Relaxed structures: Rh(001) on Sr2TiO4(001) (K2NiF4 structure)

The metal film is strained to fit the substrate, and the learned potential PET-MAD placed it. DFT then relaxed the substrate's upper half and the film's two nearest planes, with the rest of the film rigid.

The substrate's slab alone (40 O, 20 Sr and 10 Ti atoms), relaxed in r2SCAN+rVV10:
70
Lattice="3.875 7.7499 0 -7.7499 3.875 0 0 0 29.2441" pbc="T T F"
O 0.001 0.003 5.5
O -3.874 3.878 5.5
O 0.001 3.878 5.5
O -3.874 7.753 5.5
O 0.001 7.753 5.5
Sr -1.941 1.934 5.659
Sr -5.816 5.809 5.659
Sr -1.941 5.809 5.659
Sr 1.934 5.809 5.659
Sr -1.941 9.684 5.659
Ti -3.876 3.873 7.447
Ti -0.001 3.873 7.447
Ti -3.876 7.748 7.447
Ti -0.001 7.748 7.447
Ti 3.874 7.748 7.447
O -0.004 1.936 7.457
O -5.814 3.872 7.456
O -1.939 3.872 7.456
O 1.936 3.872 7.456
O -3.879 5.811 7.457
O -0.004 5.811 7.457
O -1.939 7.747 7.456
O 1.936 7.747 7.456
O -3.879 9.686 7.457
O -0.004 9.686 7.457
Sr -1.937 1.938 9.307
Sr -5.812 5.812 9.307
Sr -1.938 5.812 9.307
Sr 1.938 5.813 9.307
Sr -1.937 9.687 9.307
O 0 0 9.466
O -3.875 3.875 9.466
O 0 3.875 9.466
O -3.875 7.75 9.466
O 0 7.75 9.466
O -1.938 1.938 11.768
O -5.812 5.813 11.768
O -1.938 5.813 11.768
O 1.937 5.813 11.768
O -1.938 9.688 11.768
Sr 0 0 11.917
Sr -3.875 3.875 11.917
Sr 0 3.875 11.917
Sr -3.875 7.75 11.917
Sr 0 7.75 11.917
O -3.875 1.938 13.768
Ti -1.937 1.937 13.778
O 0 1.938 13.768
O -5.813 3.876 13.768
O -1.938 3.876 13.768
O 1.937 3.875 13.768
Ti -5.812 5.812 13.778
O -3.875 5.813 13.768
Ti -1.937 5.812 13.778
O 0 5.813 13.768
Ti 1.938 5.812 13.778
O -1.938 7.75 13.768
O 1.937 7.75 13.768
O -3.875 9.688 13.768
Ti -1.937 9.687 13.778
Sr 0 -0.001 15.554
Sr -3.875 3.874 15.554
Sr 0 3.874 15.554
Sr -3.875 7.749 15.554
Sr 0 7.749 15.554
O -1.938 1.939 15.723
O -5.813 5.814 15.723
O -1.938 5.814 15.723
O 1.937 5.814 15.723
O -1.938 9.689 15.723

The strained film alone (40 Rh atoms), relaxed in r2SCAN+rVV10:
40
Lattice="3.875 7.7499 0 -7.7499 3.875 0 0 0 29.2441" pbc="T T F"
Rh -0.947 2.408 18.194
Rh -3.66 2.796 18.194
Rh 2.153 4.733 18.194
Rh -0.56 5.121 18.194
Rh -3.272 5.508 18.194
Rh -5.985 5.896 18.194
Rh 2.54 7.446 18.194
Rh -0.172 7.833 18.194
Rh -2.885 8.221 18.194
Rh -2.497 10.933 18.194
Rh 0.211 0.861 19.965
Rh 0.599 3.573 19.965
Rh -2.114 3.961 19.965
Rh -4.826 4.348 19.965
Rh 0.986 6.286 19.965
Rh -1.726 6.673 19.965
Rh -4.439 7.061 19.965
Rh 1.374 8.998 19.965
Rh -1.339 9.386 19.965
Rh -4.051 9.773 19.965
Rh -0.952 2.411 21.818
Rh -3.664 2.798 21.818
Rh 2.148 4.736 21.818
Rh -0.564 5.123 21.818
Rh -3.277 5.511 21.818
Rh -5.989 5.898 21.818
Rh 2.536 7.448 21.818
Rh -0.177 7.836 21.818
Rh -2.889 8.223 21.818
Rh -2.502 10.936 21.818
Rh 0.211 0.861 23.712
Rh 0.598 3.573 23.712
Rh -2.114 3.961 23.712
Rh -4.827 4.348 23.712
Rh 0.986 6.286 23.712
Rh -1.727 6.673 23.712
Rh -4.439 7.061 23.712
Rh 1.373 8.998 23.712
Rh -1.339 9.386 23.712
Rh -4.052 9.773 23.712
